Relaxed structures: CuCo2Sn2

In CuCo2Sn2, one Co atom in 12 (11-fold site) was replaced by Ni or Pt. All runs used one cell of 30 atoms, in which the atoms and the lattice relaxed.

CuCo2Sn2 (P2/c), spin-polarized, relaxed in r2SCAN:
{"group": "P2/c", "cell": {"a": 4.078, "b": 7.153, "c": 5.196, "beta": 90.01}, "sites": [["Co", "2a", 0, 0, 0], ["Co", "2e", 0, 0.345, 0.75], ["Cu", "2b", 0.5, 0.5, 0], ["Sn", "2e", 0, 0.3021, 0.25], ["Sn", "2f", 0.5, 0.1283, 0.75]]}

CuCo2Sn2 (started in P2/c), spin-polarized, relaxed in PBEsol (doubtful: it relaxed to a cell whose proportions differ from the given one's by over 8%):
{"group": "Pmma", "cell": {"a": 5.164, "b": 4.063, "c": 7.087}, "sites": [["Co", "2a", 0, 0, 0], ["Co", "2e", 0.25, 0, 0.3426], ["Cu", "2d", 0, 0.5, 0.5], ["Sn", "2e", 0.25, 0, 0.6963], ["Sn", "2f", 0.25, 0.5, 0.1284]]}

Ni substituting for Co (11-fold site) in CuCo2Sn2 (P2/c), 1 in 12, spin-polarized, relaxed in r2SCAN:
30
Lattice="-5.1984 -4.0869 0 0 0 -7.1534 5.1948 -8.1693 0" pbc="T T T"
Co -2.57 -4.085 -7.142
Co -0.031 -4.086 -7.142
Sn -1.304 -6.158 -6.238
Sn 3.896 -6.127 -6.248
Sn -1.297 -2.013 -6.238
Sn 1.297 -8.17 -4.993
Sn -3.913 -4.095 -4.982
Sn 1.312 -4.077 -4.982
Co -1.289 -8.183 -4.68
Co 3.883 -8.158 -4.68
Ni -1.301 -4.086 -4.717
Cu 0 -10.216 -3.571
Cu -2.602 -6.124 -3.576
Cu -0.007 -6.121 -3.583
Cu 2.594 -6.125 -3.571
Cu -2.594 -2.051 -3.583
Cu 0.001 -2.048 -3.576
Co 1.297 -8.17 -2.468
Co -3.908 -4.081 -2.455
Co 1.307 -4.091 -2.455
Sn -1.302 -8.162 -2.158
Sn 3.896 -8.179 -2.158
Sn -1.301 -4.086 -2.189
Sn 1.302 -10.21 -0.919
Sn 1.292 -6.131 -0.919
Sn 1.299 -2.042 -0.917
Co -0.001 -8.177 -0.004
Co 2.594 -8.164 -0.004
Co -5.185 -4.08 0.001
Co 2.584 -4.092 0.001

Ni substituting for Co (11-fold site) in CuCo2Sn2 (P2/c), 1 in 12, spin-polarized, relaxed in PBEsol (doubtful: it relaxed to a cell whose proportions differ from the given one's by over 8%):
30
Lattice="-5.1737 -4.0546 0 0 0 -7.0923 5.1738 -8.1095 0" pbc="T T T"
Co -2.578 -8.112 -7.09
Co 5.165 -8.107 -7.09
Co -2.603 -4.056 -7.084
Co 0.016 -4.053 -7.084
Sn -1.289 -6.08 -6.198
Sn 3.88 -6.082 -6.172
Sn -1.298 -2.029 -6.198
Sn 1.294 -8.109 -4.943
Sn -3.9 -4.065 -4.931
Sn 1.313 -4.045 -4.931
Co -1.278 -8.097 -4.661
Co 3.865 -8.122 -4.661
Ni -1.293 -4.055 -4.665
Cu 0 -10.139 -3.549
Cu -2.586 -6.074 -3.542
Cu 0 -6.072 -3.546
Cu 2.587 -6.08 -3.549
Cu -2.587 -2.037 -3.546
Cu -0.001 -2.035 -3.542
Co 1.294 -8.109 -2.435
Co -3.887 -4.051 -2.427
Co 1.3 -4.058 -2.427
Sn -1.293 -8.105 -2.157
Sn 3.88 -8.114 -2.157
Sn -1.293 -4.055 -2.146
Sn 1.29 -10.138 -0.912
Sn 1.297 -6.081 -0.912
Sn 1.293 -2.027 -0.91
Co 0.001 -8.113 -0.007
Co 2.586 -8.106 -0.007

Pt substituting for Co (11-fold site) in CuCo2Sn2 (P2/c), 1 in 12, spin-polarized, relaxed in r2SCAN:
30
Lattice="-5.237 -4.0944 0 0 0 -7.1956 5.237 -8.1888 0" pbc="T T T"
Co -2.621 -4.093 -7.173
Co 0.003 -4.096 -7.173
Sn -1.299 -6.206 -6.36
Sn -1.32 -1.983 -6.36
Sn 3.928 -6.142 -6.285
Sn 1.309 -8.189 -5.035
Sn -4.022 -4.1 -5.012
Sn 1.403 -4.089 -5.012
Co -1.262 -8.189 -4.723
Co 3.881 -8.188 -4.723
Pt -1.309 -4.094 -4.716
Cu -0.006 -10.238 -3.601
Cu 2.589 -10.207 -3.56
Cu 0.029 -6.17 -3.56
Cu 2.624 -6.14 -3.601
Cu -2.633 -6.171 -3.548
Cu 0.015 -2.017 -3.548
Co 1.309 -8.189 -2.485
Co -3.929 -4.092 -2.469
Co 1.31 -4.097 -2.469
Sn -1.306 -8.205 -2.183
Sn 3.925 -8.173 -2.183
Sn -1.309 -4.094 -2.105
Sn 1.31 -10.233 -0.932
Sn 1.308 -6.144 -0.932
Sn 1.309 -2.047 -0.913
Co 0.005 -12.262 -0.017
Co 0.012 -8.21 -0.021
Co 2.606 -8.168 -0.021
Co 2.614 -4.115 -0.017

Pt substituting for Co (11-fold site) in CuCo2Sn2 (P2/c), 1 in 12, spin-polarized, relaxed in PBEsol (doubtful: it relaxed to a cell whose proportions differ from the given one's by over 8%):
30
Lattice="-5.2065 -4.0679 0 0 0 -7.1331 5.2081 -8.138 0" pbc="T T T"
Co -2.629 -4.07 -7.094
Co 0.027 -4.067 -7.094
Sn -1.286 -6.155 -6.308
Sn -1.317 -1.982 -6.308
Sn 3.906 -6.103 -6.226
Sn 1.303 -8.137 -4.99
Sn -4.01 -4.074 -4.953
Sn 1.408 -4.063 -4.953
Co -1.245 -8.13 -4.702
Co 3.85 -8.145 -4.702
Pt -1.301 -4.068 -4.66
Cu -0.005 -10.174 -3.573
Cu 2.611 -6.101 -3.573
Cu 2.576 -10.145 -3.532
Cu -2.613 -6.132 -3.519
Cu 0.03 -6.13 -3.532
Cu 0.01 -2.005 -3.519
Co 1.303 -8.137 -2.459
Co -3.891 -4.072 -2.434
Co 1.288 -4.065 -2.434
Sn -1.303 -8.155 -2.183
Sn 3.908 -8.119 -2.183
Sn -1.301 -4.068 -2.06
Sn 1.303 -10.173 -0.933
Sn 1.303 -6.102 -0.933
Sn 1.302 -2.034 -0.903
Co -0.001 -12.187 -0.02
Co 0.017 -8.158 -0.034
Co 2.589 -8.117 -0.034
Co 2.606 -4.088 -0.02
